Relaxed structures: Pnnm FeSe2(101) on I-42d CuInS2(101)

2 cells of FeSe2(101) on 2 of CuInS2(101), with [010] along [010]; the film is strained by +3.9% and −4.3% in the plane and +0.1% along its normal. The learned potential PET-MAD placed the film on the substrate, for up to three pairs of terminations. DFT then relaxed up to 6 Å on each side of the interface, with the rest of the substrate held and the rest of the film rigid, and the same atoms of each slab alone.

The interface (20 Cu, 32 Fe, 20 In, 40 S and 64 Se atoms), relaxed in r2SCAN+rVV10:
176
Lattice="5.4971 0 0 0 12.3887 0 0 0 60.48" pbc="T T F"
S 1.465 2.058 7.042
S 4.213 8.253 7.042
Cu 5.491 0.662 7.678
Cu 2.743 6.857 7.678
Cu 0.31 3.42 8.329
Cu 3.058 9.614 8.329
S 1.242 5.568 8.509
S 3.99 11.762 8.509
In 2.645 1.441 9.089
In 5.393 7.635 9.089
S 4.224 3.237 9.873
S 1.476 9.432 9.873
In 2.75 5.154 10.458
In 0.001 11.348 10.458
S 1.394 0.859 11.197
S 4.143 7.053 11.197
Cu 0.013 2.629 11.68
Cu 2.761 8.823 11.68
S 1.215 4.486 12.291
S 3.963 10.68 12.291
Cu 2.748 0.145 12.907
Cu 0 6.339 12.907
S 4.123 1.927 13.38
S 1.374 8.122 13.38
In 2.748 3.852 14.139
In 0 10.046 14.139
S 4.282 5.705 14.755
S 1.534 11.899 14.755
In 0 1.364 15.37
In 2.748 7.559 15.37
S 1.374 3.289 16.129
S 4.123 9.483 16.129
Cu 0 5.071 16.602
Cu 2.748 11.266 16.602
S 3.963 0.73 17.218
S 1.215 6.925 17.218
Cu 2.748 2.584 17.833
Cu 0 8.778 17.833
S 4.123 4.367 18.306
S 1.374 10.561 18.306
In 0 0.097 19.065
In 2.748 6.291 19.065
S 1.534 1.95 19.681
S 4.282 8.144 19.681
In 0 3.803 20.297
In 2.748 9.998 20.297
S 1.374 5.728 21.055
S 4.123 11.922 21.055
Cu 2.748 1.316 21.528
Cu 0 7.51 21.528
S 3.963 3.17 22.144
S 1.215 9.364 22.144
Cu 2.748 5.023 22.76
Cu 0 11.217 22.76
S 1.374 0.611 23.233
S 4.123 6.806 23.233
In 0 2.536 23.991
In 2.748 8.73 23.991
S 1.534 4.389 24.607
S 4.282 10.584 24.607
In 2.748 0.048 25.223
In 0 6.243 25.223
S 1.37 8.181 25.93
S 4.157 1.932 26.029
Cu 0.118 10.029 26.378
Cu 2.654 3.631 26.506
S 3.926 5.516 26.945
S 1.233 11.842 27.151
Cu 2.877 7.47 27.53
Cu 5.398 1.217 27.929
S 4.112 9.352 27.929
S 1.402 2.945 28.301
In 5.482 4.896 28.804
In 2.751 11.227 29.074
S 1.53 6.702 29.164
In 0.066 8.556 29.716
S 4.109 0.738 29.77
In 2.724 2.841 30.54
S 3.902 5.237 30.642
S 2.287 9.384 30.667
Se 1.007 11.662 32.229
Se 5.157 8.421 32.313
Se 5.198 2.284 32.354
Se 1.011 5.263 32.358
Fe 1.685 9.444 32.85
Fe 4.484 6.092 32.861
Fe 4.509 0.096 32.952
Fe 1.687 3.165 32.961
Se 2.421 7.061 33.397
Se 3.724 10.27 33.431
Se 2.424 0.914 33.464
Se 3.75 3.963 33.546
Se 5.179 0.064 35.12
Se 5.164 6.263 35.106
Se 1.006 9.368 35.092
Se 0.996 3.158 35.172
Fe 1.707 0.956 35.736
Fe 1.712 7.14 35.704
Fe 4.46 10.248 35.702
Fe 4.459 4.04 35.762
Se 3.749 1.808 36.341
Se 2.419 4.916 36.339
Se 3.752 8.007 36.306
Se 2.415 11.098 36.325
Se 1.01 0.971 37.974
Se 5.166 4.065 37.974
Se 1.01 7.165 37.974
Se 5.166 10.259 37.974
Fe 4.462 1.829 38.583
Fe 1.712 4.93 38.58
Fe 4.462 8.023 38.583
Fe 1.712 11.124 38.58
Se 2.418 2.693 39.187
Se 3.758 5.785 39.188
Se 2.418 8.888 39.187
Se 3.758 11.98 39.188
Se 5.166 1.839 40.837
Se 1.01 4.94 40.836
Se 5.166 8.034 40.837
Se 1.01 11.134 40.836
Fe 1.712 2.705 41.442
Fe 4.462 5.798 41.445
Fe 1.712 8.899 41.442
Fe 4.462 11.992 41.445
Se 2.418 0.468 42.049
Se 2.418 6.663 42.049
Se 3.758 3.56 42.05
Se 3.758 9.755 42.05
Se 1.01 2.715 43.698
Se 5.166 5.809 43.699
Se 1.01 8.909 43.698
Se 5.166 12.003 43.699
Fe 1.712 0.48 44.304
Fe 4.462 3.573 44.307
Fe 1.712 6.674 44.304
Fe 4.462 9.767 44.307
Se 3.758 1.335 44.912
Se 2.418 4.438 44.911
Se 3.758 7.529 44.912
Se 2.418 10.632 44.911
Se 1.01 0.49 46.56
Se 5.166 3.584 46.56
Se 1.01 6.684 46.56
Se 5.166 9.778 46.56
Fe 4.462 1.348 47.169
Fe 1.712 4.449 47.166
Fe 4.462 7.542 47.169
Fe 1.712 10.643 47.166
Se 2.418 2.213 47.773
Se 3.758 5.304 47.774
Se 2.418 8.407 47.773
Se 3.758 11.499 47.774
Se 5.171 1.372 49.415
Se 1.004 4.47 49.415
Se 5.171 7.567 49.415
Se 1.004 10.664 49.415
Fe 1.714 2.245 50.026
Fe 4.462 5.34 50.027
Fe 1.714 8.44 50.026
Fe 4.462 11.534 50.027
Se 2.428 0.045 50.589
Se 3.748 3.139 50.59
Se 2.428 6.24 50.589
Se 3.748 9.333 50.59
Se 0.994 2.389 52.325
Se 5.179 5.487 52.326
Se 0.994 8.583 52.325
Se 5.179 11.681 52.326
Fe 1.782 0.122 52.722
Fe 4.394 3.219 52.723
Fe 1.782 6.316 52.722
Fe 4.394 9.413 52.723
Se 3.757 1.024 53.455
Se 2.416 4.125 53.457
Se 3.757 7.219 53.455
Se 2.416 10.32 53.457

The strained slab of Pnnm FeSe2(101) alone (32 Fe and 64 Se atoms), relaxed in r2SCAN+rVV10:
96
Lattice="5.4971 0 0 0 12.3887 0 0 0 34.56" pbc="T T F"
Se 5.183 2.141 6.701
Se 1.007 5.238 6.702
Se 5.183 8.335 6.701
Se 1.007 11.433 6.702
Fe 1.658 3.095 7.419
Fe 4.532 6.193 7.419
Fe 1.658 9.29 7.419
Fe 4.532 12.387 7.419
Se 2.44 0.82 7.826
Se 3.751 3.917 7.827
Se 2.44 7.015 7.826
Se 3.751 10.112 7.827
Se 0.998 3.125 9.55
Se 0.998 9.319 9.55
Se 5.192 0.028 9.55
Se 5.192 6.222 9.55
Fe 1.718 0.935 10.131
Fe 4.473 4.032 10.132
Fe 1.718 7.13 10.131
Fe 4.473 10.226 10.132
Se 3.758 1.795 10.737
Se 2.433 4.893 10.736
Se 3.758 7.989 10.737
Se 2.433 11.087 10.736
Se 1.018 0.955 12.379
Se 5.175 4.048 12.379
Se 1.018 7.149 12.379
Se 5.175 10.243 12.379
Fe 4.47 1.813 12.988
Fe 1.72 4.914 12.985
Fe 4.47 8.007 12.988
Fe 1.72 11.108 12.985
Se 2.426 2.677 13.592
Se 3.766 5.769 13.593
Se 2.426 8.872 13.592
Se 3.766 11.963 13.593
Se 5.175 1.823 15.242
Se 1.018 4.924 15.241
Se 5.175 8.018 15.242
Se 1.018 11.118 15.241
Fe 1.72 2.689 15.847
Fe 4.47 5.782 15.85
Fe 1.72 8.883 15.847
Fe 4.47 11.976 15.85
Se 2.426 0.452 16.454
Se 3.766 3.544 16.455
Se 2.426 6.647 16.454
Se 3.766 9.738 16.455
Se 1.018 2.699 18.103
Se 5.175 5.793 18.104
Se 1.018 8.893 18.103
Se 5.175 11.987 18.104
Fe 1.72 0.464 18.709
Fe 4.47 3.557 18.712
Fe 1.72 6.658 18.709
Fe 4.47 9.751 18.712
Se 3.766 1.319 19.317
Se 2.426 4.422 19.316
Se 3.766 7.513 19.317
Se 2.426 10.616 19.316
Se 1.018 0.474 20.965
Se 5.175 3.568 20.966
Se 1.018 6.668 20.965
Se 5.175 9.762 20.966
Fe 4.47 1.332 21.574
Fe 1.72 4.433 21.571
Fe 4.47 7.526 21.574
Fe 1.72 10.627 21.571
Se 2.426 2.196 22.178
Se 3.766 5.288 22.179
Se 2.426 8.391 22.178
Se 3.766 11.483 22.179
Se 5.18 1.356 23.82
Se 1.013 4.454 23.82
Se 5.18 7.551 23.82
Se 1.013 10.648 23.82
Fe 1.722 2.229 24.431
Fe 4.47 5.324 24.432
Fe 1.722 8.424 24.431
Fe 4.47 11.518 24.432
Se 2.437 0.029 24.994
Se 3.756 3.123 24.995
Se 2.437 6.223 24.994
Se 3.756 9.317 24.995
Se 1.003 2.373 26.73
Se 5.188 5.471 26.73
Se 1.003 8.567 26.73
Se 5.188 11.665 26.73
Fe 1.791 0.106 27.127
Fe 4.402 3.203 27.128
Fe 1.791 6.3 27.127
Fe 4.402 9.397 27.128
Se 3.765 1.008 27.86
Se 2.424 4.109 27.862
Se 3.765 7.203 27.86
Se 2.424 10.303 27.862

The interface (20 Cu, 32 Fe, 20 In, 40 S and 64 Se atoms), relaxed in r2SCAN+rVV10:
176
Lattice="5.4971 0 0 0 12.3887 0 0 0 60.48" pbc="T T F"
S 1.353 5.666 6.877
S 4.101 11.86 6.877
S 4.359 3.288 8.078
S 1.611 9.483 8.078
In 3.139 1.217 8.162
In 0.39 7.411 8.162
In 2.766 5.019 8.742
In 0.017 11.214 8.742
S 1.266 0.827 9.66
S 4.014 7.021 9.66
Cu 5.394 2.672 10.018
Cu 2.646 8.867 10.018
S 1.237 4.461 10.662
S 3.985 10.655 10.662
Cu 2.767 0.115 11.264
Cu 0.018 6.309 11.264
S 4.109 1.922 11.773
S 1.361 8.117 11.773
In 2.748 3.852 12.521
In 0 10.046 12.521
S 4.282 5.705 13.137
S 1.534 11.899 13.137
In 0 1.364 13.753
In 2.748 7.559 13.753
S 1.374 3.289 14.512
S 4.123 9.483 14.512
Cu 0 5.071 14.985
Cu 2.748 11.266 14.985
S 3.963 0.73 15.6
S 1.215 6.925 15.6
Cu 2.748 2.584 16.216
Cu 0 8.778 16.216
S 4.123 4.367 16.689
S 1.374 10.561 16.689
In 0 0.097 17.448
In 2.748 6.291 17.448
S 1.534 1.95 18.064
S 4.282 8.144 18.064
In 0 3.803 18.679
In 2.748 9.998 18.679
S 1.374 5.728 19.438
S 4.123 11.922 19.438
Cu 2.748 1.316 19.911
Cu 0 7.51 19.911
S 3.963 3.17 20.527
S 1.215 9.364 20.527
Cu 2.748 5.023 21.142
Cu 0 11.217 21.142
S 1.374 0.611 21.615
S 4.123 6.806 21.615
In 0 2.536 22.374
In 2.748 8.73 22.374
S 1.534 4.389 22.99
S 4.282 10.584 22.99
In 2.748 0.048 23.606
In 0 6.243 23.606
S 4.123 1.972 24.364
S 1.374 8.167 24.364
Cu 2.748 3.755 24.837
Cu 0 9.95 24.837
S 3.963 5.609 25.453
S 1.215 11.803 25.453
Cu 0.027 1.261 26.031
Cu 2.703 7.449 26.111
S 1.336 3.09 26.461
S 4.119 9.197 26.589
In 0.033 5.021 27.292
In 2.772 11.169 27.292
S 4.337 0.63 27.866
S 1.545 6.838 28.032
In 2.784 2.499 28.352
In 5.362 8.629 28.71
S 1.077 10.781 29.073
S 4.214 4.348 29.322
Cu 3.166 6.359 29.589
Cu 5.409 0.296 29.882
S 1.792 1.458 30.248
Cu 0.207 3.013 30.317
Cu 2.09 9.563 30.526
S 3.791 8.248 30.635
Se 5.031 0.047 32.344
Se 5.107 6.146 32.445
Se 0.901 9.31 32.505
Se 0.807 3.222 32.644
Fe 4.386 8.318 32.987
Fe 1.524 11.482 33.145
Fe 4.349 2.199 33.181
Fe 1.536 5.297 33.245
Se 2.296 1.33 33.608
Se 3.61 4.456 33.627
Se 2.326 7.517 33.611
Se 3.612 10.628 33.558
Se 5.042 8.349 35.248
Se 5.041 2.158 35.323
Se 0.856 11.464 35.289
Se 0.861 5.277 35.352
Fe 1.575 1.26 35.889
Fe 4.332 4.363 35.913
Fe 1.585 7.473 35.892
Fe 4.332 10.562 35.866
Se 3.615 0.396 36.496
Se 2.292 3.498 36.507
Se 3.625 6.611 36.494
Se 2.292 9.697 36.486
Se 0.877 1.249 38.139
Se 5.033 4.349 38.139
Se 0.877 7.443 38.139
Se 5.033 10.544 38.139
Fe 4.329 0.391 38.747
Fe 1.579 3.484 38.745
Fe 4.329 6.585 38.747
Fe 1.579 9.678 38.745
Se 3.625 2.629 39.352
Se 2.284 5.721 39.351
Se 3.625 8.823 39.352
Se 2.284 11.915 39.351
Se 5.033 0.38 41.001
Se 0.877 3.474 41.001
Se 5.033 6.575 41.001
Se 0.877 9.668 41.001
Fe 4.329 2.616 41.609
Fe 1.579 5.709 41.607
Fe 4.329 8.81 41.609
Fe 1.579 11.904 41.607
Se 2.284 1.751 42.213
Se 3.625 4.854 42.215
Se 2.284 7.946 42.213
Se 3.625 11.048 42.215
Se 5.033 2.605 43.863
Se 0.877 5.699 43.862
Se 5.033 8.8 43.863
Se 0.877 11.893 43.862
Fe 1.579 1.74 44.469
Fe 4.329 4.841 44.471
Fe 1.579 7.934 44.469
Fe 4.329 11.035 44.471
Se 3.625 0.885 45.077
Se 2.284 3.976 45.075
Se 3.625 7.079 45.077
Se 2.284 10.171 45.075
Se 0.877 1.73 46.725
Se 5.033 4.83 46.725
Se 0.877 7.924 46.725
Se 5.033 11.025 46.725
Fe 4.329 0.872 47.333
Fe 1.579 3.965 47.331
Fe 4.329 7.066 47.333
Fe 1.579 10.159 47.331
Se 2.284 0.007 47.937
Se 3.625 3.11 47.939
Se 2.284 6.201 47.937
Se 3.625 9.304 47.939
Se 5.038 0.847 49.579
Se 0.871 3.944 49.58
Se 5.038 7.042 49.579
Se 0.871 10.138 49.58
Fe 4.328 3.075 50.191
Fe 1.58 6.169 50.19
Fe 4.328 9.269 50.191
Fe 1.58 12.363 50.19
Se 2.295 2.174 50.753
Se 3.614 5.275 50.754
Se 2.295 8.369 50.753
Se 3.614 11.469 50.754
Se 5.046 2.928 52.49
Se 0.861 6.025 52.49
Se 5.046 9.122 52.49
Se 0.861 12.22 52.49
Fe 1.649 2.098 52.886
Fe 4.26 5.195 52.888
Fe 1.649 8.292 52.886
Fe 4.26 11.39 52.888
Se 3.624 1.195 53.62
Se 2.283 4.289 53.621
Se 3.624 7.39 53.62
Se 2.283 10.483 53.621
